Relaxed crystal structures

SmPdSb2 (P4/nmm), relaxed in r2SCAN:
{"group": "P4/nmm", "origin": 2, "cell": {"a": 4.453, "c": 9.818}, "sites": [["Sm", "2c", 0.25, 0.25, 0.2487], ["Pd", "2a", 0.75, 0.25, 0], ["Sb", "2b", 0.75, 0.25, 0.5], ["Sb", "2c", 0.25, 0.25, 0.8467]]}

LaPdBi2 (P4/nmm), relaxed in r2SCAN:
{"group": "P4/nmm", "origin": 2, "cell": {"a": 4.698, "c": 9.986}, "sites": [["La", "2c", 0.25, 0.25, 0.2361], ["Pd", "2a", 0.75, 0.25, 0], ["Bi", "2b", 0.75, 0.25, 0.5], ["Bi", "2c", 0.25, 0.25, 0.8467]]}

LaPdIn2 (Cmcm), relaxed in r2SCAN:
{"group": "Cmcm", "cell": {"a": 4.697, "b": 10.785, "c": 7.532}, "sites": [["La", "4c", 0, 0.4235, 0.25], ["Pd", "4c", 0, 0.7053, 0.25], ["In", "8f", 0, 0.1396, 0.051]]}

LaMg2Pd (Cmcm), relaxed in r2SCAN:
{"group": "Cmcm", "cell": {"a": 4.344, "b": 10.46, "c": 8.348}, "sites": [["La", "4c", 0, 0.4403, 0.25], ["Pd", "4c", 0, 0.7217, 0.25], ["Mg", "8f", 0, 0.1546, 0.0539]]}

Mg2PdAg (Fm-3m), relaxed in r2SCAN:
{"group": "Fm-3m", "cell": {"a": 6.447}, "sites": [["Ag", "4a", 0, 0, 0], ["Pd", "4b", 0.5, 0.5, 0.5], ["Mg", "8c", 0.25, 0.25, 0.25]]}

PdPtSb2 (P-3m1), relaxed in PBEsol:
{"group": "P-3m1", "cell": {"a": 4.126, "c": 5.533}, "sites": [["Pt", "1a", 0, 0, 0], ["Pd", "1b", 0, 0, 0.5], ["Sb", "2d", "1/3", "2/3", 0.2443]]}

PdPtSb2 (P-3m1), relaxed in r2SCAN:
{"group": "P-3m1", "cell": {"a": 4.133, "c": 5.629}, "sites": [["Pt", "1a", 0, 0, 0], ["Pd", "1b", 0, 0, 0.5], ["Sb", "2d", "1/3", "2/3", 0.2413]]}

PdPtSn2 (P-3m1), relaxed in r2SCAN:
{"group": "P-3m1", "cell": {"a": 4.125, "c": 5.5}, "sites": [["Pt", "1a", 0, 0, 0], ["Pd", "1b", 0, 0, 0.5], ["Sn", "2d", "1/3", "2/3", 0.2461]]}

PdAuSn2 (P-3m1), relaxed in r2SCAN:
{"group": "P-3m1", "cell": {"a": 4.181, "c": 5.637}, "sites": [["Au", "1a", 0, 0, 0], ["Pd", "1b", 0, 0, 0.5], ["Sn", "2d", "1/3", "2/3", 0.2652]]}

PdAgSn2 (P-3m1), relaxed in r2SCAN:
{"group": "P-3m1", "cell": {"a": 4.202, "c": 5.647}, "sites": [["Ag", "1a", 0, 0, 0], ["Pd", "1b", 0, 0, 0.5], ["Sn", "2d", "1/3", "2/3", 0.2769]]}

PdPtZn2 (P4/mmm), relaxed in PBEsol:
{"group": "P4/mmm", "cell": {"a": 4.03, "c": 3.405}, "sites": [["Pt", "1a", 0, 0, 0], ["Pd", "1c", 0.5, 0.5, 0], ["Zn", "2e", 0, 0.5, 0.5]]}

PdAuSb2 (P-3m1), relaxed in r2SCAN:
{"group": "P-3m1", "cell": {"a": 4.293, "c": 5.583}, "sites": [["Au", "1a", 0, 0, 0], ["Pd", "1b", 0, 0, 0.5], ["Sb", "2d", "1/3", "2/3", 0.2785]]}

ScPdAu2 (P4/mmm), relaxed in PBEsol:
{"group": "P4/mmm", "cell": {"a": 4.1, "c": 3.998}, "sites": [["Sc", "1a", 0, 0, 0], ["Pd", "1c", 0.5, 0.5, 0], ["Au", "2e", 0, 0.5, 0.5]]}

LuPdAu2 (P4/mmm), relaxed in PBEsol:
{"group": "P4/mmm", "cell": {"a": 4.159, "c": 4.123}, "sites": [["Lu", "1a", 0, 0, 0], ["Pd", "1c", 0.5, 0.5, 0], ["Au", "2e", 0, 0.5, 0.5]]}

LuPdAg2 (P4/mmm), relaxed in PBEsol:
{"group": "P4/mmm", "cell": {"a": 3.998, "c": 4.513}, "sites": [["Lu", "1a", 0, 0, 0], ["Pd", "1c", 0.5, 0.5, 0], ["Ag", "2e", 0, 0.5, 0.5]]}

ScPdAu2 (I4/mmm), relaxed in r2SCAN:
{"group": "I4/mmm", "cell": {"a": 3.978, "c": 8.599}, "sites": [["Sc", "2a", 0, 0, 0], ["Pd", "2b", 0, 0, 0.5], ["Au", "4d", 0, 0.5, 0.25]]}

PdAuSn2 (Pnnm), relaxed in r2SCAN:
{"group": "Pnnm", "cell": {"a": 5.627, "b": 7.271, "c": 4.18}, "sites": [["Pd", "2a", 0, 0, 0], ["Au", "2d", 0, 0.5, 0.5], ["Sn", "4g", 0.2596, 0.3338, 0]]}

PdAuSn2 (Pmma), relaxed in r2SCAN:
{"group": "Pmma", "cell": {"a": 5.651, "b": 4.163, "c": 7.287}, "sites": [["Pd", "2a", 0, 0, 0], ["Au", "2d", 0, 0.5, 0.5], ["Sn", "2e", 0.25, 0, 0.3185], ["Sn", "2f", 0.25, 0.5, 0.8475]]}
